Relaxed point defects in Hf3ZnN (Cmcm)

Each is one defect in a periodic cell, named by the atoms that it adds and removes. Nearby atoms may have rearranged, and its site needn't be the most stable one. Unless it was free, the lattice is the bulk crystal's, which may come from another functional.

One N vacancy (Hf36N11Zn12), relaxed in r2SCAN:
59
Lattice="-9.9432 0 0 4.9716 5.611 8.7622 0 22.4438 17.5244" pbc="T T T"
N -6.594 0 0
N -3.35 0 0
Zn -8.29 2.79 2.203
Zn -4.972 2.758 2.194
Zn -1.653 2.79 2.203
Hf -6.625 4.169 3.982
Hf -3.318 4.169 3.982
Hf 0 4.168 3.99
N -8.292 5.615 4.386
N -4.972 5.614 4.384
N -1.651 5.615 4.386
Hf -4.972 5.058 6.57
Hf -1.694 5.069 6.579
Hf 1.694 5.069 6.579
Hf -6.672 7.077 8.364
Hf -3.271 7.077 8.364
Hf 0 7.056 8.351
N -6.622 11.222 8.762
N -3.321 11.222 8.762
N 0 11.222 8.762
Hf -4.972 9.762 9.156
Hf -1.662 9.775 9.169
Hf 1.662 9.775 9.169
Zn -4.972 13.995 10.947
Hf -6.634 11.763 10.951
Hf -3.309 11.763 10.951
Hf 0 11.758 10.951
Zn -8.288 13.986 10.955
Zn -1.655 13.986 10.955
Hf -6.629 15.383 12.746
Hf -3.315 15.383 12.746
Hf 0 15.394 12.73
N -4.972 16.83 13.141
Hf -1.657 12.672 13.54
Hf 1.657 12.672 13.54
Hf -4.972 12.661 13.557
Zn -3.317 14.069 15.332
Zn 0 14.059 15.339
Zn 3.317 14.069 15.332
Hf -4.972 16.297 15.335
Hf -1.662 16.292 15.335
Hf 1.662 16.292 15.335
Hf -6.634 18.28 17.118
Hf -3.309 18.28 17.118
Hf 0 18.292 17.131
Hf -4.972 20.999 17.936
Hf -1.701 20.977 17.923
Hf 1.701 20.977 17.923
Hf -6.666 22.986 19.708
Hf -3.278 22.986 19.708
Hf 0 22.997 19.717
N -3.32 22.44 21.9
N 3.32 22.44 21.9
Hf -4.972 23.887 22.297
Hf -1.654 23.886 22.305
Hf 1.654 23.886 22.305
Zn -3.318 25.265 24.083
Zn 0 25.296 24.093
Zn 3.318 25.265 24.083
